Relaxed structures from a DFT study of the aqueous equilibrium [TaF2(OH)4]⁻ ⇌ [TaOF2(OH)3]²⁻ + H⁺

They can include metastable forms and fragments. Learned potentials proposed many of the starting structures.

A dissolved species (2 F, 3 H, 4 O and 1 Ta atoms, charge -2, singlet), relaxed in B3LYP-D4 in a continuum of water:
10
pbc="F F F"
Ta 0.316 0.103 -0.352
F -0.769 0.91 -1.855
F -1.534 -0.057 0.645
O 0.344 1.968 0.453
O 1.926 0.205 -1.154
O 1.06 -0.727 1.334
O -0.198 -1.704 -1.124
H 0.398 -0.91 2.016
H -1.086 -2.013 -0.894
H -0.457 2.226 0.93

A dissolved species (2 F, 3 H, 4 O and 1 Ta atoms, charge -2, singlet), relaxed in B3LYP-D4 in a continuum of water:
10
pbc="F F F"
Ta 0.15 0.124 -0.05
F 1.761 1.344 -0.198
F -0.144 0.533 -2.069
O 1.366 -1.349 -0.776
O 0.372 -0.251 1.697
O -1.508 -1.007 -0.299
O -0.949 1.828 0.201
H 1.832 -1.872 -0.11
H -1.82 -1.472 0.489
H -1.061 2.122 1.115

A dissolved species (2 F, 1 H, 3 O and 1 Ta atoms, charge -2, singlet), relaxed in B3LYP-D4 in a continuum of water:
7
pbc="F F F"
Ta -0.416 0.179 0.076
F -0.155 -1.673 0.806
F -0.086 1.927 -0.836
O -0.898 0.905 1.675
O 1.532 -0.11 -0.529
O -1.881 -0.261 -0.913
H 1.905 -0.967 -0.279

A dissolved species with 12 outer waters (2 F, 27 H, 16 O and 1 Ta atoms, charge -2, singlet), relaxed in B3LYP-D4 in a continuum of water:
46
pbc="F F F"
Ta -0.319 0.919 -1.364
F -1.198 1.408 -3.082
F -2.327 0.955 -0.68
O -0.29 2.797 -0.719
O 1.343 0.883 -2.1
O 0.212 0.406 0.556
O -0.724 -1.04 -1.66
H 0.222 -0.545 0.774
H -1.511 -1.409 -1.221
H -0.942 3.12 -0.057
O -3.204 -1.428 0.021
H -2.798 -1.532 0.916
H -2.993 -0.493 -0.222
O 3.409 2.584 -2.331
H 2.653 1.936 -2.288
H 4.175 2.084 -2.012
O 2.802 0.738 1.314
H 2.859 0.307 2.18
H 1.839 0.692 1.071
O -1.962 -1.549 2.495
H -1.823 -0.588 2.633
H -1.082 -1.873 2.202
O -1.298 1.232 2.573
H -0.728 1.4 3.338
H -0.676 0.976 1.828
O 3.268 -0.729 -1.052
H 3.276 -0.336 -0.152
H 2.617 -0.15 -1.523
O 1.659 -4.797 -2.724
H 1.858 -5.561 -2.164
H 1.546 -4.045 -2.092
O 1.318 -2.68 -1.011
H 2.094 -2.065 -1.017
H 0.562 -2.108 -1.319
O 2.11 4.093 -0.319
H 2.673 3.639 -0.982
H 1.234 3.649 -0.429
O -2.037 3.587 1.331
H -1.667 4.338 1.818
H -1.817 2.794 1.879
O 0.537 -2.377 1.574
H 1.33 -2.214 2.105
H 0.865 -2.588 0.662
O -5.915 -1.744 0.226
H -4.935 -1.611 0.168
H -6.216 -1.073 0.857

A dissolved species with 12 outer waters (2 F, 27 H, 16 O and 1 Ta atoms, charge -2, singlet), relaxed in B3LYP-D4 in a continuum of water:
46
pbc="F F F"
Ta -0.15 0.228 -1.235
F -0.949 1.003 -2.883
F -1.887 -0.976 -1.255
O -1.307 1.574 -0.276
O 1.41 1.181 -1.317
O 0.266 -0.653 0.533
O 0.587 -1.325 -2.278
H -0.357 -0.568 1.291
H 0.092 -2.169 -2.255
H -1.058 1.917 0.609
O 2.224 3.178 -2.919
H 1.934 2.44 -2.319
H 3.044 3.506 -2.523
O 1.299 -3.213 0.345
H 0.878 -2.328 0.473
H 2.048 -3.008 -0.259
O 3.064 -2.298 -1.677
H 3.496 -1.49 -1.315
H 2.195 -1.946 -1.997
O 2.001 2.443 1.111
H 2.375 1.658 1.557
H 1.767 2.088 0.219
O -3.947 -0.391 2.341
H -4.396 0.394 2.691
H -4.098 -0.356 1.356
O -3.767 2.376 -0.888
H -2.824 2.134 -0.654
H -4.046 3 -0.201
O -1.281 -0.232 2.775
H -1.074 -0.78 3.546
H -2.265 -0.299 2.647
O -0.415 -3.965 -1.702
H 0.188 -3.81 -0.933
H 0.039 -4.631 -2.24
O 3.879 0.175 -0.659
H 3.664 -0.014 0.279
H 3.034 0.577 -0.984
O -4.285 -0.311 -0.348
H -3.409 -0.614 -0.693
H -4.274 0.655 -0.536
O -0.518 2.424 2.293
H 0.409 2.433 1.955
H -0.685 1.505 2.595
O 2.619 -0.218 1.815
H 2.723 -0.853 2.538
H 1.755 -0.438 1.374
